Relaxed surfaces of HfTa3B4 (Pmm2)

Miller indices refer to the conventional cell with roughly a = 3.2 Å, b = 3.3 Å, c = 8.9 Å. A slab's termination, or an adsorbate's site, needn't be the most stable one. Unless it was free, the lattice is the bulk crystal's, which may come from another functional.

A (001) slab (4 B, 1 Hf and 3 Ta atoms), relaxed in RPBE with the first 4 atoms held:
8
Lattice="3.1892 0 0 0 3.3423 0 0 0 22.0111" pbc="T T F"
Hf 0 0 6.289
B 1.595 1.671 7.183
B 0 1.671 8.131
Ta 1.595 0 8.88
Ta 0 1.671 10.781
B 1.595 0 11.536
B 0 0 12.52
Ta 1.595 1.671 13.249

A (001) slab with H added as an adsorbate (16 B, 1 H, 4 Hf and 12 Ta atoms), relaxed in RPBE with the first 16 atoms held:
33
Lattice="0 6.6846 0 -6.3783 -3.3423 0 0 0 22.0111" pbc="T T F"
Hf -3.189 0 6.289
Hf 0 0 6.289
Hf -3.189 3.342 6.289
Hf 0 3.342 6.289
B -4.784 -1.671 7.183
B -4.784 1.671 7.183
B -1.595 1.671 7.183
B -1.595 5.013 7.183
B -3.189 -1.671 8.131
B -3.189 1.671 8.131
B 0 1.671 8.131
B 0 5.013 8.131
Ta -4.784 0 8.88
Ta -1.595 0 8.88
Ta -4.784 3.342 8.88
Ta -1.595 3.342 8.88
Ta 0 1.671 10.75
Ta -3.199 1.671 10.789
Ta -3.18 5.013 10.789
Ta 0 5.013 10.768
B -4.78 -0.014 11.535
B -1.598 0.014 11.535
B -1.598 3.328 11.535
B -4.78 3.356 11.535
B 0 3.363 12.471
B 0 6.664 12.471
B -3.189 0 12.553
B -3.189 3.342 12.553
Ta -4.805 1.671 13.217
Ta -1.574 5.013 13.217
Ta -4.892 -1.671 13.293
Ta -1.486 1.671 13.293
H 0 1.671 14.595

A (001) slab with H added as an adsorbate (16 B, 1 H, 4 Hf and 12 Ta atoms), relaxed in RPBE with the first 16 atoms held:
33
Lattice="0 6.6846 0 -6.3783 -3.3423 0 0 0 22.0111" pbc="T T F"
Ta -4.784 -1.671 6.319
Ta -4.784 1.671 6.319
Ta -1.595 1.671 6.319
Ta -1.595 5.013 6.319
B -3.189 0 7.039
B 0 0 7.039
B -3.189 3.342 7.039
B 0 3.342 7.039
B -4.784 0 8.037
B -1.595 0 8.037
B -4.784 3.342 8.037
B -1.595 3.342 8.037
Ta -3.189 -1.671 8.791
Ta -3.189 1.671 8.791
Ta 0 1.671 8.791
Ta 0 5.013 8.791
Ta -4.786 0 10.681
Ta -1.595 0 10.679
Ta -4.782 3.342 10.681
Ta -1.595 3.342 10.674
B -6.374 -1.678 11.43
B -3.193 -1.664 11.43
B -6.374 1.678 11.43
B -3.194 1.664 11.43
B -4.784 -1.671 12.387
B -4.785 1.671 12.387
B -1.595 1.689 12.358
B -1.595 4.995 12.358
Hf -3.186 3.342 13.246
Hf -0.004 3.342 13.246
Hf -3.12 0 13.314
Hf -0.07 0 13.314
H -1.595 0.001 14.695

A (001) slab with H added as an adsorbate (16 B, 1 H, 4 Hf and 12 Ta atoms), relaxed in RPBE with the first 16 atoms held:
33
Lattice="0 6.6846 0 -6.3783 -3.3423 0 0 0 22.0111" pbc="T T F"
Hf -3.189 0 6.289
Hf 0 0 6.289
Hf -3.189 3.342 6.289
Hf 0 3.342 6.289
B -4.784 -1.671 7.183
B -4.784 1.671 7.183
B -1.595 1.671 7.183
B -1.595 5.013 7.183
B -3.189 -1.671 8.131
B -3.189 1.671 8.131
B 0 1.671 8.131
B 0 5.013 8.131
Ta -4.784 0 8.88
Ta -1.595 0 8.88
Ta -4.784 3.342 8.88
Ta -1.595 3.342 8.88
Ta -6.375 -1.671 10.766
Ta -3.192 -1.671 10.766
Ta -6.369 1.671 10.783
Ta -3.199 1.671 10.783
B -4.784 -0.012 11.537
B -1.595 0 11.497
B -1.595 3.342 11.497
B -4.784 3.354 11.537
B -6.372 -3.335 12.519
B -6.372 -0.007 12.519
B -3.196 -0.007 12.519
B -3.196 3.349 12.519
Ta -4.784 1.671 13.247
Ta -1.583 1.671 13.184
Ta -1.606 5.013 13.184
Ta -4.784 -1.671 13.352
H -4.784 -1.671 15.196
